Relaxed structures from a DFT study of one triplet O2 molecule in borophosphosilicate glass with three B and two P to 14 Si (modelled as Si28B6P4O75)

They can include metastable forms, forms that only their symmetry keeps from distorting, and reference structures, such as a clean host or a free molecule. Many lattices were held, and may come from another functional. Learned potentials proposed many of the starting structures, and made any amorphous part.

A cell of the film with one added O2 (6 B, 77 O, 4 P and 28 Si atoms, net moment 2 μB), relaxed in r2SCAN+rVV10:
115
Lattice="11.4951 -0.2187 0.25 -0.2227 11.9696 -0.2084 0.2532 -0.2089 11.893" pbc="T T T"
B 1.714 1.516 0.136
O 1.951 2.851 0.341
O 4.761 7.1 0.275
O 6.514 5.227 0.539
O 3.907 4.624 0.634
O 5.243 9.605 0.935
O 11.285 10.055 0.864
Si 5.046 5.707 1.035
O 1.036 0.765 1.058
O 4.557 1.399 1.115
O 8.603 3.695 1.18
Si 2.713 3.805 1.391
Si 0.616 11.308 1.567
O 9.414 6.564 1.997
O 2.034 10.699 2.037
O 1.717 4.825 2.119
B 4.427 2.037 2.338
O 10.353 7.301 2.266
O 6.374 11.601 2.293
Si 5.678 10.153 2.384
O 7.877 1.743 2.516
O 3.426 2.911 2.552
P 8.487 3.18 2.633
O 5.051 5.92 2.626
O 10.008 2.846 2.915
O 6.756 9.17 3.113
O 11.175 11.221 3.118
Si 6.694 0.983 3.337
O 5.328 1.825 3.328
O 4.361 10.37 3.267
Si 2.792 10.641 3.475
O 8.637 10.565 3.535
O 7.789 4.034 3.579
Si 1.474 5.414 3.595
O 1.934 6.962 3.608
B 7.975 9.365 3.719
O 0.578 2.391 3.914
O 11.389 5.16 4.141
Si 9.946 11.317 4.12
Si 5.158 6.319 4.185
P 10.634 2.288 4.281
O 2.774 0.111 4.394
O 4.303 7.682 4.447
O 2.244 9.417 4.377
O 9.843 0.958 4.543
O 8.533 8.394 4.497
O 6.667 6.569 4.623
Si 2.709 7.902 4.665
O 2.25 4.629 4.776
O 7.082 0.812 4.913
O 4.565 5.136 5.103
O 9.148 5.876 5.158
O 10.05 3.284 5.346
Si 8.047 7.034 5.259
Si 10.397 4.917 5.374
B 3.414 4.525 5.491
O 10.277 10.686 5.563
B 2.74 0.38 5.736
O 2.192 1.519 6.244
O 2.33 7.467 6.172
P 6.302 0.83 6.282
O 5.083 1.614 6.312
O 5.842 11.268 6.322
O 2.932 11.343 6.369
O 3.412 3.851 6.672
O 11.074 5.232 6.793
O 7.888 7.386 6.827
O 8.065 10.168 7.029
Si 9.594 10.723 7.024
O 7.386 1.259 7.32
Si 2.407 2.74 7.275
Si 6.507 10.316 7.463
O 0.961 3.429 7.565
O 5.613 8.991 7.591
O 9.811 0.319 7.689
B 2.599 11.374 7.684
Si 0.377 4.902 7.846
Si 2.168 7.366 7.771
O 10.462 9.791 8.001
O 1.3 11.138 8.042
O 1.565 5.935 8.188
O 1.13 8.517 8.217
Si 8.702 1.323 8.297
Si 7.756 6.831 8.326
O 9.15 2.85 8.378
O 8.397 5.361 8.382
O 3.607 7.545 8.48
Si 0.392 9.904 8.494
O 3.513 11.715 8.636
O 2.955 2.241 8.717
O 6.185 6.759 8.762
Si 5.114 7.987 8.783
O 6.422 11.026 8.895
Si 9.222 4.245 9.197
O 10.784 4.639 9.307
O 8.534 7.866 9.321
Si 3.473 1.096 9.714
O 8.382 0.806 9.803
O 0.087 10.057 10.086
Si 7.355 11.467 10.125
O 5.208 8.688 10.253
O 4.866 1.527 10.395
O 8.338 10.251 10.527
O 8.535 4.123 10.641
Si 8.541 8.651 10.735
O 2.384 0.727 10.866
O 0.895 7.964 11.327
O 9.944 8.433 11.528
O 6.633 -0.073 11.56
P 11.461 8.858 11.555
Si 5.761 1.285 11.706
O 7.365 8.041 11.652
Si 5.75 8.248 11.723
O 6.782 2.509 11.835
Si 7.699 3.808 11.957

A cell of the film with one added O2 (6 B, 77 O, 4 P and 28 Si atoms, net moment 2 μB), relaxed in r2SCAN+rVV10:
115
Lattice="11.4951 -0.2187 0.25 -0.2227 11.9696 -0.2084 0.2532 -0.2089 11.893" pbc="T T T"
B 1.712 1.52 0.142
O 1.971 2.853 0.329
O 4.765 7.112 0.285
O 6.514 5.236 0.548
O 3.905 4.64 0.648
O 11.286 10.087 0.848
O 5.244 9.619 0.933
Si 5.047 5.72 1.047
O 1.052 0.783 1.089
O 4.566 1.392 1.129
O 8.587 3.676 1.15
Si 2.715 3.808 1.394
Si 0.623 11.315 1.572
O 2.036 10.685 2.034
O 1.71 4.816 2.124
B 4.424 2.032 2.349
O 6.373 11.598 2.317
Si 5.678 10.15 2.39
O 7.853 1.751 2.515
O 3.426 2.911 2.553
P 8.473 3.185 2.613
O 5.062 5.933 2.638
O 9.993 2.847 2.895
O 6.756 9.159 3.108
O 11.183 11.212 3.125
O 5.313 1.816 3.349
O 4.359 10.356 3.273
Si 6.685 0.986 3.352
O 7.783 4.059 3.547
Si 2.79 10.631 3.475
O 8.641 10.551 3.524
Si 1.47 5.41 3.598
O 1.946 6.954 3.609
B 7.983 9.349 3.7
O 0.568 2.391 3.882
O 11.383 5.174 4.142
Si 9.943 11.313 4.113
Si 5.157 6.319 4.202
P 10.625 2.285 4.256
O 2.769 0.106 4.383
O 2.24 9.413 4.384
O 9.836 0.955 4.518
O 4.304 7.683 4.467
O 8.553 8.365 4.456
O 6.661 6.566 4.66
Si 2.708 7.898 4.673
O 2.237 4.62 4.784
O 7.084 0.824 4.927
O 4.552 5.132 5.108
O 9.14 5.856 5.179
O 10.047 3.276 5.329
Si 8.057 7.032 5.26
Si 10.398 4.907 5.377
B 3.402 4.521 5.5
O 10.266 10.694 5.562
B 2.731 0.392 5.721
O 2.178 1.535 6.21
O 2.32 7.46 6.176
P 6.303 0.859 6.295
O 5.094 1.659 6.321
O 5.82 11.304 6.347
O 2.943 11.374 6.367
O 3.4 3.853 6.686
O 11.086 5.204 6.795
O 7.921 7.426 6.822
O 8.047 10.193 7.017
Si 9.582 10.729 7.023
O 7.393 1.274 7.33
Si 2.404 2.724 7.277
Si 6.496 10.342 7.473
O 0.964 3.41 7.601
O 5.596 9.021 7.592
O 9.813 0.321 7.7
B 2.577 11.35 7.672
Si 2.166 7.357 7.776
Si 0.382 4.889 7.859
O 10.437 9.772 7.99
O 1.267 11.112 7.984
O 1.573 5.921 8.194
O 1.116 8.497 8.222
Si 8.71 1.337 8.304
Si 7.78 6.862 8.318
O 9.157 2.865 8.373
O 8.419 5.391 8.367
O 3.611 7.543 8.477
Si 0.37 9.885 8.478
O 2.966 2.175 8.695
O 5.885 3.715 8.692
O 6.207 6.797 8.743
O 3.47 11.636 8.664
Si 5.114 8.004 8.779
O 6.434 11.036 8.915
Si 9.219 4.262 9.19
O 10.785 4.646 9.316
O 8.555 7.883 9.327
O 5.102 4.233 9.478
Si 3.45 1.036 9.718
O 8.393 0.825 9.812
O 0.072 10.051 10.07
Si 7.376 11.481 10.139
O 5.2 8.693 10.255
O 4.844 1.443 10.405
O 8.362 10.264 10.534
O 8.512 4.143 10.624
Si 8.552 8.663 10.744
O 2.343 0.716 10.866
O 0.906 7.984 11.342
O 6.668 -0.063 11.586
O 7.364 8.056 11.648
O 9.947 8.434 11.55
P 11.463 8.87 11.557
Si 5.757 1.271 11.712
Si 5.748 8.26 11.724
O 6.74 2.531 11.796
Si 7.678 3.813 11.938

A cell of the film with one added O2 (6 B, 77 O, 4 P and 28 Si atoms, net moment 2 μB), relaxed in r2SCAN+rVV10:
115
Lattice="11.4951 -0.2187 0.25 -0.2227 11.9696 -0.2084 0.2532 -0.2089 11.893" pbc="T T T"
B 1.714 1.519 0.133
O 1.957 2.854 0.33
O 4.771 7.095 0.273
O 10.873 5.429 0.447
O 6.519 5.218 0.546
O 3.912 4.622 0.636
O 5.258 9.598 0.927
O 11.269 10.079 0.853
Si 5.051 5.704 1.039
O 1.042 0.776 1.065
O 4.561 1.386 1.112
O 8.591 3.666 1.167
Si 2.717 3.801 1.389
O 10.462 6.066 1.409
Si 0.614 11.315 1.564
O 2.029 10.691 2.03
O 1.725 4.819 2.123
B 4.427 2.024 2.335
O 6.374 11.591 2.297
Si 5.681 10.142 2.381
O 7.876 1.73 2.521
O 3.427 2.899 2.545
P 8.479 3.17 2.626
O 5.052 5.922 2.629
O 10.003 2.846 2.909
O 6.758 9.16 3.112
O 11.176 11.224 3.117
Si 6.691 0.973 3.341
O 5.325 1.812 3.328
O 4.357 10.356 3.254
Si 2.79 10.634 3.466
O 8.638 10.558 3.529
O 7.779 4.031 3.564
Si 1.483 5.408 3.599
O 1.945 6.956 3.61
B 7.983 9.354 3.707
O 0.575 2.386 3.901
O 11.4 5.157 4.147
Si 9.944 11.315 4.114
Si 5.162 6.32 4.189
P 10.632 2.284 4.272
O 2.777 0.108 4.381
O 2.243 9.415 4.375
O 9.839 0.955 4.536
O 4.306 7.683 4.456
O 8.553 8.375 4.469
O 6.671 6.57 4.625
Si 2.712 7.901 4.669
O 2.259 4.622 4.779
O 7.081 0.805 4.917
O 4.572 5.136 5.108
O 9.148 5.86 5.151
Si 8.059 7.028 5.249
O 10.052 3.277 5.342
Si 10.402 4.91 5.373
B 3.423 4.523 5.497
O 10.277 10.683 5.556
B 2.742 0.385 5.721
O 2.195 1.527 6.222
O 2.327 7.47 6.175
P 6.302 0.83 6.287
O 5.087 1.622 6.316
O 5.833 11.271 6.33
O 2.938 11.354 6.36
O 3.419 3.851 6.679
O 11.075 5.225 6.794
O 7.908 7.389 6.817
O 8.061 10.167 7.014
Si 9.591 10.716 7.016
O 7.388 1.253 7.324
Si 2.412 2.735 7.27
Si 6.507 10.313 7.46
O 0.968 3.425 7.566
O 5.613 8.987 7.584
O 9.813 0.309 7.688
B 2.589 11.367 7.67
Si 0.38 4.897 7.846
Si 2.169 7.366 7.775
O 10.454 9.774 7.988
O 1.283 11.136 8.006
O 1.564 5.935 8.19
O 1.134 8.518 8.225
Si 8.707 1.315 8.299
Si 7.767 6.828 8.315
O 9.154 2.842 8.379
O 8.405 5.356 8.37
O 3.612 7.539 8.48
Si 0.385 9.903 8.482
O 3.494 11.683 8.64
O 2.957 2.216 8.705
O 6.194 6.754 8.744
Si 5.121 7.98 8.775
O 6.433 11.013 8.898
Si 9.223 4.24 9.193
O 10.786 4.631 9.305
O 8.543 7.858 9.316
Si 3.465 1.072 9.71
O 8.391 0.796 9.805
O 0.075 10.075 10.072
Si 7.366 11.456 10.128
O 5.224 8.676 10.248
O 4.861 1.493 10.388
O 8.35 10.24 10.531
O 8.529 4.123 10.634
Si 8.556 8.639 10.733
O 2.371 0.722 10.863
O 0.938 8.012 11.323
O 9.964 8.415 11.519
P 11.472 8.879 11.546
O 6.644 -0.081 11.562
Si 5.759 1.269 11.7
O 7.379 8.027 11.65
Si 5.764 8.239 11.718
O 6.767 2.506 11.812
Si 7.692 3.797 11.947

A cell of the film with one added O2 (6 B, 77 O, 4 P and 28 Si atoms, net moment 2 μB), relaxed in r2SCAN+rVV10:
115
Lattice="11.4951 -0.2187 0.25 -0.2227 11.9696 -0.2084 0.2532 -0.2089 11.893" pbc="T T T"
B 1.687 1.578 0.139
O 1.935 2.912 0.336
O 4.755 7.145 0.273
O 3.897 4.673 0.637
O 6.508 5.273 0.563
O 5.225 9.654 0.929
O 11.245 10.138 0.86
Si 5.034 5.757 1.043
O 1.018 0.835 1.073
O 4.532 1.452 1.116
O 8.588 3.704 1.148
Si 2.696 3.861 1.392
O 10.228 6.165 1.396
Si 0.59 11.374 1.571
O 2.006 10.75 2.033
O 1.704 4.885 2.118
O 9.707 6.997 2.127
B 4.403 2.09 2.339
O 6.345 11.654 2.29
Si 5.656 10.203 2.379
O 7.859 1.788 2.522
O 3.402 2.962 2.554
P 8.473 3.225 2.613
O 5.023 5.978 2.632
O 9.993 2.892 2.904
O 6.736 9.225 3.108
O 11.155 11.281 3.128
Si 6.67 1.034 3.336
O 5.309 1.882 3.326
O 4.335 10.414 3.258
O 7.78 4.105 3.538
O 8.614 10.626 3.531
Si 2.768 10.694 3.469
Si 1.456 5.473 3.594
O 1.911 7.023 3.608
B 7.955 9.424 3.713
O 0.556 2.45 3.918
O 11.371 5.219 4.138
Si 9.921 11.375 4.124
Si 5.135 6.377 4.191
P 10.612 2.344 4.277
O 2.758 0.168 4.383
O 2.219 9.477 4.379
O 9.82 1.016 4.546
O 4.278 7.739 4.455
O 8.515 8.456 4.494
O 6.646 6.63 4.62
Si 2.684 7.961 4.668
O 2.233 4.691 4.776
O 7.058 0.862 4.912
O 4.549 5.193 5.113
O 9.126 5.933 5.151
O 10.021 3.344 5.335
Si 8.029 7.095 5.252
Si 10.374 4.976 5.367
B 3.396 4.583 5.496
O 10.246 10.74 5.567
B 2.722 0.442 5.724
O 2.169 1.58 6.226
O 2.3 7.527 6.174
P 6.278 0.884 6.28
O 5.062 1.675 6.31
O 5.813 11.324 6.322
O 2.923 11.412 6.362
O 3.388 3.907 6.675
O 11.051 5.286 6.788
O 7.869 7.447 6.82
O 8.035 10.225 7.033
Si 9.565 10.774 7.029
O 7.364 1.31 7.317
Si 2.381 2.792 7.269
Si 6.476 10.372 7.464
O 0.935 3.481 7.56
O 5.585 9.045 7.589
O 9.788 0.368 7.697
B 2.568 11.424 7.671
Si 0.352 4.954 7.841
Si 2.141 7.419 7.773
O 10.428 9.834 8.005
O 1.263 11.183 8
O 1.541 5.985 8.185
O 1.101 8.564 8.226
Si 8.677 1.375 8.297
Si 7.735 6.885 8.317
O 9.126 2.902 8.375
O 8.376 5.415 8.366
O 3.582 7.596 8.481
Si 0.364 9.955 8.487
O 2.922 2.279 8.708
O 6.163 6.811 8.75
Si 5.091 8.037 8.779
O 3.688 -0.222 8.853
O 6.387 11.084 8.895
Si 9.195 4.3 9.188
O 10.759 4.692 9.302
O 8.511 7.916 9.316
Si 3.431 1.136 9.713
O 8.351 0.863 9.803
O 0.079 10.127 10.082
Si 7.325 11.522 10.123
O 5.191 8.733 10.251
O 4.825 1.563 10.393
O 8.309 10.305 10.517
O 8.5 4.186 10.628
Si 8.522 8.707 10.727
O 2.338 0.783 10.866
O 0.884 8.046 11.35
O 9.93 8.498 11.511
O 6.607 -0.018 11.561
P 11.443 8.935 11.555
Si 5.727 1.335 11.701
O 7.352 8.093 11.65
Si 5.736 8.296 11.72
O 6.74 2.568 11.811
Si 7.674 3.853 11.947

A cell of the film with one added O2 (6 B, 77 O, 4 P and 28 Si atoms, net moment 2 μB), relaxed in r2SCAN+rVV10:
115
Lattice="11.4951 -0.2187 0.25 -0.2227 11.9696 -0.2084 0.2532 -0.2089 11.893" pbc="T T T"
Si 7.417 3.953 0.099
B 1.72 1.456 0.177
O 9.819 0.916 0.295
O 4.727 7.047 0.3
O 1.938 2.797 0.366
O 6.483 5.175 0.533
O 3.883 4.572 0.672
O 11.271 10.018 0.894
O 5.206 9.546 0.969
O 1.082 0.703 1.123
O 4.518 1.331 1.142
Si 5.024 5.657 1.058
O 8.564 3.672 1.237
Si 2.69 3.749 1.425
Si 0.616 11.246 1.613
O 2.02 10.606 2.087
O 1.69 4.764 2.151
O 6.358 11.537 2.308
B 4.395 1.97 2.366
Si 5.66 10.091 2.414
O 7.847 1.692 2.542
O 3.402 2.852 2.583
O 5.062 5.874 2.648
P 8.451 3.129 2.68
O 9.975 2.795 2.95
O 6.74 9.106 3.136
O 11.164 11.167 3.156
O 4.353 10.31 3.314
Si 6.668 0.919 3.355
O 5.299 1.754 3.351
Si 2.782 10.568 3.523
O 7.753 3.964 3.642
Si 1.446 5.354 3.627
O 1.919 6.899 3.642
O 8.624 10.496 3.559
B 7.96 9.297 3.743
O 0.553 2.329 3.932
Si 9.926 11.258 4.148
O 11.362 5.112 4.173
Si 5.143 6.25 4.215
P 10.61 2.228 4.308
O 2.755 0.041 4.433
O 2.237 9.348 4.431
O 4.285 7.609 4.487
O 8.516 8.322 4.519
O 9.817 0.898 4.567
O 6.643 6.504 4.68
Si 2.693 7.83 4.708
O 2.216 4.563 4.809
O 7.056 0.739 4.93
O 4.539 5.053 5.106
O 9.122 5.806 5.197
Si 8.03 6.972 5.3
O 10.037 3.221 5.382
Si 10.377 4.856 5.41
B 3.388 4.452 5.511
O 10.25 10.629 5.593
B 2.718 0.31 5.775
O 2.309 7.387 6.21
P 6.274 0.756 6.296
O 2.169 1.449 6.28
O 5.051 1.535 6.327
O 5.82 11.194 6.338
O 2.903 11.272 6.41
O 3.393 3.783 6.694
O 11.053 5.172 6.83
O 7.886 7.328 6.87
O 8.042 10.101 7.063
Si 9.57 10.658 7.056
O 7.358 1.192 7.33
Si 2.386 2.676 7.305
Si 6.48 10.245 7.485
O 0.939 3.364 7.588
O 5.586 8.919 7.611
O 9.782 0.251 7.73
B 2.579 11.311 7.727
Si 2.147 7.294 7.81
Si 0.354 4.834 7.881
O 10.446 9.723 8.023
O 1.285 11.069 8.097
O 1.54 5.866 8.232
Si 8.666 1.259 8.316
O 1.114 8.45 8.255
O 9.119 2.784 8.396
O 8.377 5.298 8.431
Si 7.747 6.772 8.37
O 3.589 7.469 8.516
Si 0.369 9.834 8.529
O 3.498 11.665 8.668
O 2.931 2.188 8.751
O 6.175 6.706 8.803
Si 5.093 7.924 8.813
O 6.381 10.954 8.917
Si 9.199 4.169 9.231
O 10.762 4.559 9.341
O 8.53 7.8 9.369
Si 3.456 1.044 9.747
O 8.317 0.752 9.817
O 0.041 9.985 10.117
Si 7.312 11.403 10.145
O 5.178 8.636 10.28
O 4.849 1.485 10.426
O 8.307 10.195 10.544
O 8.518 4.023 10.675
Si 8.515 8.599 10.777
O 2.374 0.666 10.902
O 0.852 7.904 11.38
O 10.722 1.44 11.454
O 6.593 -0.142 11.585
O 9.903 8.393 11.601
P 11.426 8.804 11.602
Si 5.732 1.222 11.742
O 7.33 7.993 11.685
Si 5.714 8.197 11.751
O 6.763 2.436 11.901

A cell of the film with one added O2 (6 B, 77 O, 4 P and 28 Si atoms, net moment 2 μB), relaxed in r2SCAN+rVV10:
115
Lattice="11.787 -0.1262 0.1582 -0.1263 11.8653 0.0899 0.1592 0.0905 11.5547" pbc="T T T"
Si 10.932 9.618 0.246
Si 3.94 11.694 0.228
O 9.695 10.615 0.484
O 4.915 1.123 0.59
Si 5.147 2.699 0.569
O 8.346 0.891 0.801
O 1.599 3.479 0.934
O 11.054 5.74 1.028
O 8.487 3.241 1.167
Si 5.638 7.266 1.321
O 3.837 10.688 1.481
B 8.629 1.94 1.621
O 4.607 8.456 1.595
O 11.265 8.82 1.594
O 4.991 5.848 1.823
O 0.033 0.179 1.863
O 5.398 3.401 2.039
O 7.054 7.583 1.998
B 4.169 9.595 2.21
P 2.231 3.175 2.344
O 2.956 1.922 2.447
O 3.164 4.454 2.597
P 4.756 4.635 2.775
B 8.123 7.344 2.796
O 8.973 1.757 2.91
B 11.506 8.805 2.911
O 8.566 6.076 2.991
O 1.059 3.364 3.33
O 0.097 7.761 3.32
O 8.767 8.402 3.411
O 8.33 11.027 3.544
P 11.668 11.478 3.498
O 4.016 9.628 3.578
O 10.456 4.363 3.679
O 11.417 9.935 3.728
Si 9.086 0.558 3.98
O 5.177 4.809 4.148
O 1.189 11.865 4.137
Si 9.331 5.4 4.244
O 6.49 9.217 4.226
Si 8.053 9.595 4.248
O 10.677 0.283 4.295
Si 0.065 4.223 4.293
O 0.766 5.635 4.695
Si 5.033 9.523 4.829
Si 11.728 6.92 4.919
O 10.169 6.498 5.119
O 8.246 4.669 5.168
O 8.354 1.05 5.3
Si 1.758 0.057 5.621
O 3.245 0.67 5.717
O 5.129 10.895 5.65
O 11.502 3.217 5.755
O 8.57 9.726 5.778
O 0.431 8.034 5.912
O 4.617 8.371 5.873
O 5.82 1.476 6.119
Si 4.703 0.33 6.332
O 1.537 10.431 6.316
O 0.73 1.037 6.359
Si 7.395 1.447 6.531
Si 7.78 4.449 6.698
Si 0.425 2.553 6.808
O 6.28 5.01 6.913
Si 1.176 8.998 6.969
B 8.544 9.091 6.994
O 7.831 2.888 7.064
O 1.819 3.303 7.125
O 8.563 7.735 7.063
Si 4.129 8.192 7.405
O 2.526 8.257 7.426
O 7.607 0.334 7.675
O 8.796 5.224 7.679
O 4.557 0.049 7.919
O 4.611 6.773 7.943
O 4.036 4.219 8.112
Si 5.23 5.301 8.087
O 0.197 9.159 8.248
O 8.506 9.802 8.154
O 10.221 -0.003 8.294
O 11.295 2.371 8.297
Si 8.975 6.706 8.258
Si 2.454 4.07 8.371
O 4.726 9.337 8.396
O 1.745 5.531 8.585
Si 8.565 11.354 8.6
O 10.505 6.885 8.718
Si 4.175 10.709 9.059
O 0.88 0.579 9.226
Si 11.16 1.006 9.168
O 2.57 10.566 9.292
O 5.989 5.243 9.519
O 7.996 6.97 9.525
Si 11.474 7.923 9.481
O 2.183 3.26 9.775
B 1.675 6.148 9.811
O 0.954 7.279 9.982
O 8.874 3.424 10.141
O 8.208 11.5 10.172
Si 1.617 11.467 10.258
Si 6.923 6.191 10.423
O 4.83 11.058 10.504
O 10.482 1.1 10.632
O 10.646 8.637 10.664
O 2.339 5.595 10.9
Si 2.603 4.008 11.148
O 0.65 10.517 11.102
O 2.753 0.386 11.179
Si 9.326 0.141 11.259
O 6.668 2.975 11.263
P 8.052 3.705 11.303
O 6.033 7.219 11.285
O 4.148 3.666 11.437
O 7.683 5.219 11.52
O 10.989 5.118 11.611

A cell of the film with one added O2 (6 B, 77 O, 4 P and 28 Si atoms, net moment 2 μB), relaxed in r2SCAN+rVV10:
115
Lattice="11.787 -0.1262 0.1582 -0.1263 11.8653 0.0899 0.1592 0.0905 11.5547" pbc="T T T"
Si 3.951 11.712 0.22
Si 10.903 9.616 0.252
O 4.926 1.153 0.548
Si 5.186 2.724 0.526
O 9.675 10.629 0.459
O 8.341 0.909 0.803
O 1.643 3.488 0.927
O 2.027 8.017 1.044
O 8.496 3.259 1.174
Si 5.712 7.296 1.336
O 3.875 10.724 1.488
B 8.624 1.955 1.625
O 4.749 8.533 1.626
O 11.146 8.812 1.618
O 2.192 7.018 1.732
O 5.045 5.899 1.88
O 11.781 0.051 2.022
O 5.45 3.433 1.99
O 7.158 7.585 1.96
B 4.224 9.641 2.222
P 2.278 3.186 2.337
O 2.993 1.928 2.443
O 3.219 4.46 2.581
P 4.809 4.64 2.771
B 8.178 7.345 2.817
O 8.954 1.766 2.917
B 11.409 8.803 2.932
O 8.603 6.075 3.027
O 1.107 3.386 3.323
O -0.018 7.757 3.344
O 8.789 8.401 3.468
P 11.638 11.479 3.5
O 4.016 9.659 3.584
O 8.316 11.031 3.557
O 10.485 4.357 3.679
O 11.376 9.941 3.74
Si 9.068 0.568 3.987
O 1.171 11.853 4.125
O 5.228 4.753 4.151
O 6.486 9.2 4.223
O 10.66 0.297 4.303
Si 0.1 4.226 4.288
Si 9.347 5.365 4.272
Si 8.044 9.6 4.268
O 0.783 5.649 4.687
Si 5.034 9.525 4.833
Si 11.705 6.909 4.944
O 8.255 4.609 5.169
O 10.168 6.439 5.195
O 8.335 1.068 5.304
Si 1.76 0.037 5.602
O 3.247 0.65 5.681
O 11.544 3.21 5.744
O 5.153 10.891 5.664
O 8.537 9.756 5.803
O 0.426 8.033 5.918
O 4.602 8.374 5.87
O 5.801 1.481 6.131
Si 4.693 0.323 6.328
O 1.553 10.414 6.306
O 0.734 1.008 6.355
Si 7.376 1.446 6.54
Si 7.773 4.433 6.7
Si 0.446 2.529 6.797
O 6.278 5.009 6.904
Si 1.178 8.992 6.974
B 8.51 9.1 7.008
O 7.811 2.878 7.1
O 1.853 3.256 7.116
O 8.51 7.742 7.053
O 2.52 8.242 7.436
Si 4.124 8.19 7.406
O 7.586 0.315 7.666
O 8.782 5.228 7.671
O 4.511 0.044 7.912
O 4.615 6.773 7.939
O 4.044 4.218 8.11
Si 5.235 5.302 8.084
Si 8.949 6.714 8.241
O 8.493 9.794 8.179
O 10.203 -0.004 8.294
O 11.316 2.354 8.287
O 0.203 9.165 8.253
Si 2.465 4.044 8.36
O 4.719 9.338 8.394
O 1.725 5.494 8.551
Si 8.547 11.353 8.604
O 10.48 6.912 8.683
Si 4.157 10.704 9.06
O 0.861 0.541 9.247
Si 11.155 0.996 9.165
O 2.559 10.54 9.322
O 5.992 5.25 9.517
O 7.988 6.977 9.522
Si 11.454 7.923 9.469
O 2.204 3.237 9.767
B 1.651 6.118 9.774
O 0.91 7.232 9.958
O 8.943 3.497 10.16
O 8.181 11.528 10.171
Si 1.605 11.443 10.287
Si 6.919 6.201 10.424
O 4.83 11.068 10.494
O 10.464 1.119 10.621
O 10.641 8.641 10.656
O 2.339 5.581 10.855
Si 2.63 4.005 11.128
O 2.749 0.379 11.188
O 6.713 2.979 11.222
O 0.65 10.497 11.154
Si 9.309 0.162 11.252
P 8.084 3.736 11.304
O 6.033 7.227 11.292
O 4.184 3.698 11.405
O 7.675 5.236 11.532

A cell of the film with one added O2 (6 B, 77 O, 4 P and 28 Si atoms, net moment 2 μB), relaxed in r2SCAN+rVV10:
115
Lattice="11.787 -0.1262 0.1582 -0.1263 11.8653 0.0899 0.1592 0.0905 11.5547" pbc="T T T"
Si 3.94 11.701 0.233
Si 10.941 9.629 0.251
O 4.915 1.148 0.544
Si 5.144 2.725 0.508
O 9.721 10.642 0.507
O 8.374 0.924 0.795
O 1.58 3.443 0.888
O 8.449 3.263 1.226
Si 5.625 7.306 1.334
O 3.822 10.738 1.519
B 8.663 1.955 1.637
O 4.619 8.518 1.606
O 11.266 8.808 1.59
O 0.09 0.17 1.869
O 4.951 5.917 1.875
O 5.368 3.467 1.959
O 7.053 7.605 1.996
B 4.165 9.639 2.239
P 2.208 3.179 2.307
O 2.954 1.941 2.436
O 3.121 4.479 2.529
P 4.709 4.653 2.75
B 8.111 7.358 2.806
O 9.093 1.749 2.898
B 11.525 8.788 2.905
O 8.54 6.087 3.011
O 6.328 1.205 3.196
O 5.314 0.535 3.322
O 1.032 3.37 3.286
O 0.089 7.735 3.313
P -0.059 11.589 3.345
O 8.76 8.408 3.426
O 4.006 9.651 3.609
O 8.386 11.033 3.557
O 10.441 4.385 3.665
O 11.479 9.918 3.724
Si 9.156 0.561 3.985
O 5.107 4.744 4.138
O 1.252 11.848 4.14
O 6.488 9.274 4.209
O 10.739 0.259 4.31
Si 0.047 4.216 4.272
Si 9.319 5.41 4.255
Si 8.06 9.611 4.256
O 0.754 5.617 4.7
Si 11.726 6.909 4.921
Si 5.035 9.517 4.851
O 10.164 6.502 5.133
O 8.244 4.667 5.182
O 8.418 1.065 5.303
Si 1.795 0.047 5.631
O 11.483 3.182 5.715
O 3.279 0.663 5.759
O 8.553 9.724 5.796
O 5.116 10.835 5.756
O 0.446 8.027 5.903
O 4.65 8.325 5.865
O 5.862 1.435 6.134
O 0.756 1.03 6.348
O 1.558 10.422 6.324
Si 4.729 0.312 6.387
Si 7.44 1.431 6.532
Si 7.778 4.437 6.711
Si 0.422 2.545 6.777
O 6.272 4.98 6.928
Si 1.192 8.986 6.966
B 8.519 9.078 7.005
O 7.849 2.876 7.076
O 1.799 3.333 7.082
O 8.497 7.72 7.066
O 2.545 8.247 7.415
Si 4.148 8.181 7.401
O 7.653 0.313 7.67
O 8.781 5.22 7.699
O 4.585 0.063 7.98
O 4.623 6.767 7.958
O 4.016 4.222 8.108
Si 5.224 5.288 8.099
O 0.213 9.149 8.244
O 8.519 9.777 8.174
O 10.252 -0.039 8.298
O 11.298 2.351 8.27
Si 2.429 4.083 8.341
Si 8.937 6.708 8.268
O 4.74 9.333 8.389
O 1.725 5.546 8.564
Si 8.595 11.331 8.611
O 10.467 6.917 8.71
Si 4.19 10.69 9.081
O 0.9 0.566 9.212
Si 11.182 0.993 9.153
O 2.584 10.545 9.298
O 5.974 5.234 9.537
O 7.968 6.967 9.544
Si 11.45 7.934 9.478
O 2.139 3.259 9.732
B 1.641 6.142 9.801
O 0.901 7.256 9.993
O 8.94 3.504 10.22
O 8.234 11.499 10.181
Si 1.629 11.457 10.253
Si 6.891 6.197 10.445
O 4.832 11.014 10.54
O 10.503 1.108 10.616
O 10.635 8.674 10.653
O 2.307 5.58 10.882
Si 2.578 3.991 11.107
O 0.666 10.516 11.11
O 2.761 0.391 11.164
O 6.689 2.985 11.235
Si 9.35 0.158 11.264
P 8.058 3.74 11.347
O 5.995 7.23 11.296
O 4.131 3.659 11.36
O 7.639 5.241 11.566
